Relaxed structures from a DFT study of these cases:
- atomic F on the Al/Co-terminated CoAl(110) surface; 1.5 F atoms/nm²
- subsurface interstitial F under the Al/Co-terminated CoAl(110) surface; 1.5 F atoms/nm²
- inward diffusion of F at the Al/Co-terminated CoAl(110) surface; 1.5 F atoms/nm²
- outward diffusion of F at the Al/Co-terminated CoAl(110) surface; 1.5 F atoms/nm²
- the transition state for diffusion of F into the Al/Co-terminated CoAl(110) surface; 1.5 F atoms/nm²

They can include metastable forms, forms that only their symmetry keeps from distorting, and reference structures, such as a clean host or a free molecule. Many lattices were held, and may come from another functional. Learned potentials proposed many of the starting structures, and made any amorphous part.

A slab (36 Al, 36 Co and 1 F atoms), relaxed in rev-vdW-DF2 with the first 24 atoms held:
73
Lattice="8.509 0 0 -2.8363 8.0223 0 0 0 23.5" pbc="T T F"
Al 0 0 5.5
Co 6.145 0.669 5.5
Al 3.782 1.337 5.5
Co 1.418 2.006 5.5
Al -0.945 2.674 5.5
Co 5.2 3.343 5.5
Al 2.836 4.011 5.5
Co 0.473 4.68 5.5
Al -1.891 5.348 5.5
Co 4.255 6.017 5.5
Al 1.891 6.685 5.5
Co -0.473 7.354 5.5
Co 4.255 0 7.506
Al 1.891 0.669 7.506
Co -0.473 1.337 7.506
Al 5.673 2.006 7.506
Co 3.309 2.674 7.506
Al 0.945 3.343 7.506
Co -1.418 4.011 7.506
Al 4.727 4.68 7.506
Co 2.364 5.348 7.506
Al 0 6.017 7.506
Co -2.364 6.685 7.506
Al 3.782 7.354 7.506
Co 6.145 0.667 9.515
Al 3.783 1.337 9.505
Co 1.419 2.005 9.51
Al -0.946 2.674 9.505
Co 5.201 3.344 9.512
Al 2.838 4.011 9.504
Co 0.473 4.681 9.509
Al -1.891 5.349 9.505
Co 4.255 6.017 9.514
Al 1.891 6.686 9.505
Co -0.473 7.354 9.513
Al -2.836 8.022 9.505
Co 4.253 0 11.512
Al 1.894 0.668 11.527
Co -0.47 1.335 11.505
Al 5.675 2.006 11.526
Co 3.313 2.674 11.504
Al 0.948 3.342 11.518
Co -1.418 4.013 11.503
Al 4.729 4.683 11.533
Co 2.366 5.35 11.503
Al -0.001 6.019 11.525
Co -2.364 6.686 11.511
Al 3.785 7.351 11.534
Al 0.001 0.006 13.526
Co 6.15 0.671 13.513
Al 3.788 1.34 13.528
Co 1.425 2.01 13.503
Al -0.941 2.675 13.513
Co 5.207 3.342 13.511
Al 2.842 4.007 13.508
Co 0.473 4.674 13.493
Al -1.887 5.344 13.527
Al 1.891 6.689 13.517
Co -0.479 7.354 13.523
Co 4.263 6.02 13.551
Co 4.28 0.002 15.448
Co -0.467 1.354 15.427
Co 3.328 2.698 15.445
Co -1.404 3.995 15.428
Co 2.345 5.329 15.398
Co -2.245 6.731 15.432
Al 1.931 0.707 15.646
Al 0.957 3.341 15.647
Al 0.039 6.006 15.643
Al 5.681 2.008 15.663
Al 4.735 4.681 15.672
Al 3.78 7.353 15.671
F 4.829 6.224 16.937

A slab (36 Al, 36 Co and 1 F atoms), relaxed in rev-vdW-DF2 with the first 24 atoms held:
73
Lattice="8.509 0 0 -2.8363 8.0223 0 0 0 23.5" pbc="T T F"
Al 0 0 5.5
Co 6.145 0.669 5.5
Al 3.782 1.337 5.5
Co 1.418 2.006 5.5
Al -0.945 2.674 5.5
Co 5.2 3.343 5.5
Al 2.836 4.011 5.5
Co 0.473 4.68 5.5
Al -1.891 5.348 5.5
Co 4.255 6.017 5.5
Al 1.891 6.685 5.5
Co -0.473 7.354 5.5
Co 4.255 0 7.506
Al 1.891 0.669 7.506
Co -0.473 1.337 7.506
Al 5.673 2.006 7.506
Co 3.309 2.674 7.506
Al 0.945 3.343 7.506
Co -1.418 4.011 7.506
Al 4.727 4.68 7.506
Co 2.364 5.348 7.506
Al 0 6.017 7.506
Co -2.364 6.685 7.506
Al 3.782 7.354 7.506
Al 0 -0.001 9.506
Co 6.146 0.67 9.511
Al 3.783 1.338 9.504
Co 1.419 2.006 9.51
Al -0.946 2.675 9.506
Co 5.201 3.343 9.514
Al 2.837 4.011 9.505
Co 0.473 4.68 9.512
Al -1.891 5.347 9.506
Co 4.254 6.015 9.515
Al 1.892 6.686 9.504
Co -0.472 7.353 9.51
Co 4.258 0.002 11.505
Al 1.894 0.666 11.519
Co -0.47 1.34 11.504
Al 5.676 2.008 11.532
Co 3.312 2.674 11.505
Al 0.946 3.345 11.523
Co -1.417 4.012 11.514
Al 4.733 4.673 11.533
Co 2.363 5.35 11.508
Al 0.001 6.017 11.525
Co -2.362 6.68 11.507
Al 3.782 7.363 11.524
Co 6.152 0.681 13.526
Al 3.784 1.334 13.519
Co 1.422 2.003 13.492
Al -0.941 2.673 13.529
Co 5.212 3.334 13.545
Al 2.837 4.017 13.512
Co 0.462 4.681 13.519
Al -1.886 5.347 13.546
Co 4.257 6.026 13.494
Al 1.895 6.689 13.518
Co -0.468 7.354 13.506
Al -2.826 8.015 13.508
Co -0.409 1.31 15.402
Co 3.323 2.688 15.412
Co 2.371 5.363 15.438
Co -2.361 6.708 15.448
Co 1.436 8.015 15.44
Co -1.318 4.002 15.472
Al 1.93 0.673 15.646
Al 1.008 3.341 15.621
Al 4.715 4.715 15.587
Al 3.791 7.36 15.639
Al 5.631 1.979 15.733
Al 0.013 6.029 15.652
F 6.306 2.961 17.083

A slab (36 Al, 36 Co and 1 F atoms), relaxed in rev-vdW-DF2 with the first 24 atoms held:
73
Lattice="8.509 0 0 -2.8363 8.0223 0 0 0 23.5" pbc="T T F"
Al 0 0 5.5
Co 6.145 0.669 5.5
Al 3.782 1.337 5.5
Co 1.418 2.006 5.5
Al -0.945 2.674 5.5
Co 5.2 3.343 5.5
Al 2.836 4.011 5.5
Co 0.473 4.68 5.5
Al -1.891 5.348 5.5
Co 4.255 6.017 5.5
Al 1.891 6.685 5.5
Co -0.473 7.354 5.5
Co 4.255 0 7.506
Al 1.891 0.669 7.506
Co -0.473 1.337 7.506
Al 5.673 2.006 7.506
Co 3.309 2.674 7.506
Al 0.945 3.343 7.506
Co -1.418 4.011 7.506
Al 4.727 4.68 7.506
Co 2.364 5.348 7.506
Al 0 6.017 7.506
Co -2.364 6.685 7.506
Al 3.782 7.354 7.506
Co 6.145 0.675 9.508
Al 3.78 1.336 9.506
Co 1.416 2.004 9.515
Al -0.945 2.675 9.5
Co 5.201 3.337 9.512
Al 2.832 4.01 9.508
Co 0.468 4.679 9.514
Al -1.891 5.349 9.509
Co 4.255 6.016 9.506
Al 1.888 6.684 9.506
Co -0.473 7.355 9.513
Al -2.836 8.021 9.509
Co 4.255 0.008 11.503
Al 1.886 0.663 11.528
Co 8.029 1.353 11.505
Co 3.306 2.663 11.511
Al 0.946 3.343 11.533
Co -1.412 3.998 11.509
Al 4.732 4.654 11.501
Co 2.345 5.343 11.502
Al -0.004 6.02 11.531
Co 6.135 6.681 11.521
Al 3.769 7.378 11.5
Al 5.67 2.005 11.55
Co 4.08 5.955 13.34
Al -0.004 0.106 13.518
Co 6.144 0.65 13.548
Al 3.787 1.342 13.529
Co 1.421 2.005 13.531
Co 5.193 3.361 13.548
Al 2.823 3.976 13.546
Co 0.483 4.674 13.542
Al -1.819 5.27 13.524
Co -0.452 7.369 13.514
Al 7.553 2.671 13.561
Al 1.858 6.697 13.552
F 5.56 6.48 14.497
Co 4.219 0.031 15.47
Co 8.02 1.362 15.521
Co 3.315 2.642 15.467
Co -1.404 3.998 15.529
Co 2.44 5.357 15.459
Al 1.87 0.683 15.698
Al 5.667 2.005 15.692
Al 0.978 3.35 15.678
Al 0.062 5.995 15.687
Al 4.722 4.568 15.914
Al 3.703 7.428 15.896
Co -2.182 6.672 16.304

A slab (36 Al, 36 Co and 1 F atoms), relaxed in rev-vdW-DF2 with the first 24 atoms held:
73
Lattice="8.509 0 0 -2.8363 8.0223 0 0 0 23.5" pbc="T T F"
Al 0 0 5.5
Co 6.145 0.669 5.5
Al 3.782 1.337 5.5
Co 1.418 2.006 5.5
Al -0.945 2.674 5.5
Co 5.2 3.343 5.5
Al 2.836 4.011 5.5
Co 0.473 4.68 5.5
Al -1.891 5.348 5.5
Co 4.255 6.017 5.5
Al 1.891 6.685 5.5
Co -0.473 7.354 5.5
Co 4.255 0 7.506
Al 1.891 0.669 7.506
Co -0.473 1.337 7.506
Al 5.673 2.006 7.506
Co 3.309 2.674 7.506
Al 0.945 3.343 7.506
Co -1.418 4.011 7.506
Al 4.727 4.68 7.506
Co 2.364 5.348 7.506
Al 0 6.017 7.506
Co -2.364 6.685 7.506
Al 3.782 7.354 7.506
Al 0.001 0.001 9.506
Co 6.142 0.667 9.508
Al 3.776 1.338 9.51
Co 1.419 2.007 9.508
Al -0.944 2.675 9.506
Co 5.202 3.331 9.505
Al 2.829 4.009 9.514
Co 0.474 4.68 9.508
Al -1.888 5.35 9.516
Co 4.248 6.027 9.505
Al 1.886 6.681 9.511
Co -0.473 7.353 9.506
Al 4.717 4.677 11.434
Al 1.883 0.672 11.523
Co -0.464 1.343 11.502
Al 5.675 1.976 11.519
Co 3.32 2.672 11.546
Al 0.954 3.344 11.525
Co 7.095 3.987 11.524
Co 2.366 5.356 11.548
Al -0.02 6.008 11.525
Co 6.13 6.705 11.523
Al 3.764 7.379 11.519
Co 1.391 8.012 11.505
F 4.934 4.756 13.41
Co 1.413 1.998 13.523
Co 0.466 4.664 13.525
Co -0.511 7.361 13.523
Al 0.012 0.05 13.562
Co 6.113 0.659 13.564
Al 3.717 1.266 13.566
Al -0.896 2.65 13.559
Al 2.763 3.984 13.577
Al -1.782 5.38 13.599
Al 1.781 6.699 13.565
Co 5.294 2.929 13.652
Co 4.055 6.398 13.653
Co -0.467 1.346 15.514
Co 3.329 2.681 15.486
Co 7.066 3.971 15.504
Co 2.373 5.357 15.487
Co 6.097 6.695 15.501
Co 1.368 8 15.523
Al 1.873 0.672 15.694
Al 0.949 3.344 15.686
Al -0.029 5.998 15.699
Al 5.669 1.943 15.836
Al 3.743 7.402 15.836
Al 4.714 4.677 15.971

A slab (36 Al, 36 Co and 1 F atoms), relaxed in rev-vdW-DF2 with the first 24 atoms held:
73
Lattice="8.509 0 0 -2.8363 8.0223 0 0 0 23.5" pbc="T T F"
Al 0 0 5.5
Co 6.145 0.669 5.5
Al 3.782 1.337 5.5
Co 1.418 2.006 5.5
Al -0.945 2.674 5.5
Co 5.2 3.343 5.5
Al 2.836 4.011 5.5
Co 0.473 4.68 5.5
Al -1.891 5.348 5.5
Co 4.255 6.017 5.5
Al 1.891 6.685 5.5
Co -0.473 7.354 5.5
Co 4.255 0 7.506
Al 1.891 0.669 7.506
Co -0.473 1.337 7.506
Al 5.673 2.006 7.506
Co 3.309 2.674 7.506
Al 0.945 3.343 7.506
Co -1.418 4.011 7.506
Al 4.727 4.68 7.506
Co 2.364 5.348 7.506
Al 0 6.017 7.506
Co -2.364 6.685 7.506
Al 3.782 7.354 7.506
Co 6.127 0.656 9.496
Al 3.783 1.343 9.515
Co 1.412 1.999 9.542
Al 7.553 2.697 9.485
Co 5.197 3.352 9.516
Al 2.843 4.006 9.511
Co 0.468 4.704 9.503
Al -1.894 5.355 9.523
Co 4.252 6.003 9.518
Al 1.895 6.686 9.511
Co -0.46 7.343 9.514
Al 5.682 7.99 9.47
Co 7.873 1.23 11.312
Al 1.953 0.627 11.527
Al 5.653 2.025 11.543
Al 0.982 3.465 11.459
Co 7.08 4.03 11.529
Co 2.374 5.361 11.544
Co -2.359 6.716 11.543
Al 3.773 7.315 11.54
Co 1.44 8.015 11.531
Co 3.306 2.673 11.559
Al 4.735 4.687 11.55
Al -0.002 6.027 11.578
F 0.421 2.115 12.677
Co 6.213 0.667 13.526
Al 3.911 1.318 13.571
Co 5.195 3.372 13.555
Al 2.867 4.051 13.591
Co 0.497 4.741 13.613
Al -1.865 5.369 13.579
Co 4.27 6.013 13.553
Al 1.919 6.708 13.575
Co -0.45 7.4 13.58
Al 5.695 7.951 13.632
Al 7.455 2.75 13.703
Co 1.752 1.987 14.063
Co 4.292 0 15.517
Co -0.405 1.33 15.534
Co 2.379 5.382 15.513
Co -2.33 6.669 15.547
Co 3.399 2.666 15.588
Co -1.406 4.068 15.564
Al 5.739 1.991 15.735
Al 4.739 4.706 15.709
Al 3.819 7.371 15.714
Al 0.031 6.041 15.761
Al 0.943 3.413 15.865
Al 1.942 0.578 15.958

A slab (36 Al, 36 Co and 1 F atoms), relaxed in rev-vdW-DF2 with the first 24 atoms held:
73
Lattice="8.509 0 0 -2.8363 8.0223 0 0 0 23.5" pbc="T T F"
Al 0 0 5.5
Co 6.145 0.669 5.5
Al 3.782 1.337 5.5
Co 1.418 2.006 5.5
Al -0.945 2.674 5.5
Co 5.2 3.343 5.5
Al 2.836 4.011 5.5
Co 0.473 4.68 5.5
Al -1.891 5.348 5.5
Co 4.255 6.017 5.5
Al 1.891 6.685 5.5
Co -0.473 7.354 5.5
Co 4.255 0 7.506
Al 1.891 0.669 7.506
Co -0.473 1.337 7.506
Al 5.673 2.006 7.506
Co 3.309 2.674 7.506
Al 0.945 3.343 7.506
Co -1.418 4.011 7.506
Al 4.727 4.68 7.506
Co 2.364 5.348 7.506
Al 0 6.017 7.506
Co -2.364 6.685 7.506
Al 3.782 7.354 7.506
Al 8.497 0.019 9.486
Co 6.15 0.68 9.511
Al 3.785 1.334 9.511
Co 1.411 2.027 9.507
Al 7.561 2.673 9.531
Co 5.198 3.332 9.523
Al 2.838 4.011 9.514
Co 0.48 4.659 9.508
Al 6.62 5.325 9.486
Co 4.227 6.007 9.504
Al 1.89 6.691 9.51
Co -0.48 7.351 9.513
Co 5.933 6.61 11.352
Co 4.288 0.022 11.523
Al 1.897 0.789 11.482
Co 3.313 2.679 11.542
Co 2.371 5.339 11.543
Al 0.086 5.931 11.484
Co -0.466 1.317 11.557
Al 5.686 2.011 11.555
Al 0.935 3.34 11.589
Co -1.424 4.032 11.552
Al 4.705 4.64 11.551
Al 3.74 7.37 11.552
F -1.054 7.149 12.437
Co 4.284 6.017 13.534
Co 6.133 0.686 13.573
Al 3.804 1.365 13.579
Co 1.426 1.985 13.604
Al -0.933 2.683 13.585
Co 5.196 3.33 13.557
Al 2.837 4.015 13.577
Co 0.473 4.707 13.602
Al 6.597 5.275 13.649
Al 1.948 6.681 13.576
Al 8.444 0.039 13.658
Co -0.265 7.417 14.193
Co 3.294 2.689 15.508
Co 7.099 3.983 15.55
Co 2.365 5.34 15.511
Co -2.34 6.68 15.533
Co 4.313 0.006 15.591
Co 8.009 1.372 15.555
Al 5.655 2.03 15.72
Al 4.731 4.683 15.714
Al 3.815 7.333 15.712
Al 0.949 3.347 15.757
Al 1.831 0.767 15.965
Al 0.021 5.904 15.98

A slab (36 Al, 36 Co and 1 F atoms), relaxed in rev-vdW-DF2 with the first 24 atoms held:
73
Lattice="8.509 0 0 -2.8363 8.0223 0 0 0 23.5" pbc="T T F"
Al 0 0 5.5
Co 6.145 0.669 5.5
Al 3.782 1.337 5.5
Co 1.418 2.006 5.5
Al -0.945 2.674 5.5
Co 5.2 3.343 5.5
Al 2.836 4.011 5.5
Co 0.473 4.68 5.5
Al -1.891 5.348 5.5
Co 4.255 6.017 5.5
Al 1.891 6.685 5.5
Co -0.473 7.354 5.5
Co 4.255 0 7.506
Al 1.891 0.669 7.506
Co -0.473 1.337 7.506
Al 5.673 2.006 7.506
Co 3.309 2.674 7.506
Al 0.945 3.343 7.506
Co -1.418 4.011 7.506
Al 4.727 4.68 7.506
Co 2.364 5.348 7.506
Al 0 6.017 7.506
Co -2.364 6.685 7.506
Al 3.782 7.354 7.506
Co 6.147 0.656 9.518
Al 3.79 1.339 9.512
Co 1.431 1.983 9.505
Al 7.571 2.649 9.486
Co 5.176 3.343 9.499
Al 2.838 4.018 9.509
Co 0.464 4.679 9.542
Al 6.604 5.381 9.469
Co 4.249 6.025 9.514
Al 1.892 6.681 9.516
Co -0.469 7.372 9.513
Al -2.833 8.016 9.524
Co 6.886 3.996 11.31
Co 4.27 0.013 11.531
Co -0.462 1.319 11.529
Al 5.679 1.979 11.543
Co 3.335 2.663 11.546
Al 1.06 3.268 11.462
Al 4.68 4.702 11.548
Al 0.015 6.088 11.523
Co -2.342 6.661 11.547
Al 3.801 7.35 11.546
Al 1.9 0.658 11.581
Co 2.352 5.357 11.558
F -0.237 3.989 12.66
Co 6.171 0.664 13.544
Co 5.248 3.355 13.528
Al 0.038 0.006 13.58
Al 3.821 1.343 13.575
Co 1.485 1.984 13.612
Al 2.91 4.006 13.59
Al 6.581 5.406 13.64
Co 4.264 6.039 13.561
Al 1.957 6.759 13.571
Co -0.432 7.326 13.584
Al 7.543 2.558 13.697
Co 0.725 4.874 14.072
Co 4.282 0.031 15.51
Co 3.349 2.669 15.518
Co -1.363 4.039 15.537
Co -0.415 1.313 15.56
Co 2.438 5.381 15.591
Co -2.355 6.722 15.551
Al 5.714 2.023 15.732
Al 4.786 4.673 15.702
Al 3.804 7.386 15.718
Al 1.935 0.671 15.76
Al 0.996 3.28 15.884
Al -0.013 6.118 15.948

A slab (36 Al, 36 Co and 1 F atoms), relaxed in rev-vdW-DF2 with the first 24 atoms held:
73
Lattice="8.509 0 0 -2.8363 8.0223 0 0 0 23.5" pbc="T T F"
Al 0 0 5.5
Co 6.145 0.669 5.5
Al 3.782 1.337 5.5
Co 1.418 2.006 5.5
Al -0.945 2.674 5.5
Co 5.2 3.343 5.5
Al 2.836 4.011 5.5
Co 0.473 4.68 5.5
Al -1.891 5.348 5.5
Co 4.255 6.017 5.5
Al 1.891 6.685 5.5
Co -0.473 7.354 5.5
Co 4.255 0 7.506
Al 1.891 0.669 7.506
Co -0.473 1.337 7.506
Al 5.673 2.006 7.506
Co 3.309 2.674 7.506
Al 0.945 3.343 7.506
Co -1.418 4.011 7.506
Al 4.727 4.68 7.506
Co 2.364 5.348 7.506
Al 0 6.017 7.506
Co -2.364 6.685 7.506
Al 3.782 7.354 7.506
Al 8.505 0.003 9.503
Co 6.146 0.67 9.511
Al 3.784 1.342 9.509
Co 1.42 2.007 9.509
Al -0.946 2.674 9.512
Co 5.199 3.342 9.514
Al 2.837 4.011 9.519
Co 0.474 4.679 9.509
Al 6.617 5.344 9.503
Co 4.253 6.014 9.512
Al 1.896 6.682 9.509
Co -0.471 7.354 9.497
Co 4.27 0.007 11.504
Al 1.901 0.644 11.487
Co -0.465 1.338 11.519
Al 5.681 2.009 11.528
Co 3.302 2.672 11.544
Al 0.946 3.342 11.523
Co -1.412 4.014 11.521
Al 4.732 4.678 11.524
Co 2.355 5.341 11.545
Al -0.008 6.042 11.487
Co 6.13 6.68 11.492
Al 3.781 7.354 11.525
Co 6.164 0.671 13.519
Co 1.488 1.72 13.512
Al 7.546 2.665 13.542
Co 5.227 3.332 13.53
Co 0.339 4.945 13.511
Al 6.564 5.366 13.537
Co 4.252 6.037 13.529
Co -0.48 7.35 13.484
Al 5.652 7.98 13.538
Al 3.83 1.324 13.555
Al 2.981 4.055 13.561
Al 1.915 6.725 13.556
F 1.33 3.482 14.293
Co 4.317 0.025 15.493
Co -0.395 1.354 15.471
Co -1.369 4.047 15.473
Co -2.342 6.683 15.479
Co 3.441 2.616 15.559
Co 2.428 5.469 15.556
Al 1.94 0.635 15.748
Al 5.766 2.019 15.679
Al 4.758 4.685 15.688
Al 0.023 6.07 15.75
Al 3.847 7.401 15.69
Al 0.946 3.353 16.213

A slab (36 Al, 36 Co and 1 F atoms), relaxed in rev-vdW-DF2 with the first 24 atoms held:
73
Lattice="8.509 0 0 -2.8363 8.0223 0 0 0 23.5" pbc="T T F"
Al 0 0 5.5
Co 6.145 0.669 5.5
Al 3.782 1.337 5.5
Co 1.418 2.006 5.5
Al -0.945 2.674 5.5
Co 5.2 3.343 5.5
Al 2.836 4.011 5.5
Co 0.473 4.68 5.5
Al -1.891 5.348 5.5
Co 4.255 6.017 5.5
Al 1.891 6.685 5.5
Co -0.473 7.354 5.5
Co 4.255 0 7.506
Al 1.891 0.669 7.506
Co -0.473 1.337 7.506
Al 5.673 2.006 7.506
Co 3.309 2.674 7.506
Al 0.945 3.343 7.506
Co -1.418 4.011 7.506
Al 4.727 4.68 7.506
Co 2.364 5.348 7.506
Al 0 6.017 7.506
Co -2.364 6.685 7.506
Al 3.782 7.354 7.506
Al -0.001 0.001 9.506
Co 6.145 0.669 9.513
Al 3.781 1.337 9.505
Co 1.417 2.004 9.514
Al -0.945 2.673 9.505
Co 5.2 3.341 9.509
Al 2.835 4.011 9.504
Co 0.472 4.679 9.513
Al -1.891 5.348 9.505
Co 4.254 6.017 9.51
Al 1.889 6.686 9.505
Co -0.473 7.356 9.514
Co 4.255 0.004 11.513
Al 1.886 0.669 11.534
Co 8.035 1.336 11.513
Al 5.674 2.006 11.525
Co 3.306 2.671 11.503
Al 0.943 3.335 11.531
Co -1.417 4.008 11.505
Al 4.724 4.678 11.517
Co 2.358 5.349 11.502
Al -0.007 6.024 11.525
Co 6.14 6.687 11.507
Al 3.778 7.355 11.525
Co 6.153 0.675 13.519
Al 3.785 1.338 13.523
Co 1.414 1.991 13.545
Al 7.56 2.672 13.543
Co 5.2 3.345 13.498
Al 2.831 4.013 13.507
Co 0.463 4.685 13.494
Al 6.615 5.338 13.509
Co 4.247 6.012 13.498
Al 1.883 6.685 13.52
Co -0.486 7.363 13.529
Al 5.668 8.02 13.53
Co 3.296 2.692 15.413
Co 7.077 4.028 15.447
Co 2.348 5.336 15.435
Co 6.113 6.629 15.402
Co 1.403 8.014 15.442
Co 7.957 1.269 15.471
Al 5.644 2.01 15.644
Al 0.927 3.372 15.586
Al 4.705 4.663 15.647
Al -0.008 6.018 15.64
Al 3.731 7.312 15.626
Al 1.94 0.685 15.733
F 0.794 1.043 17.077
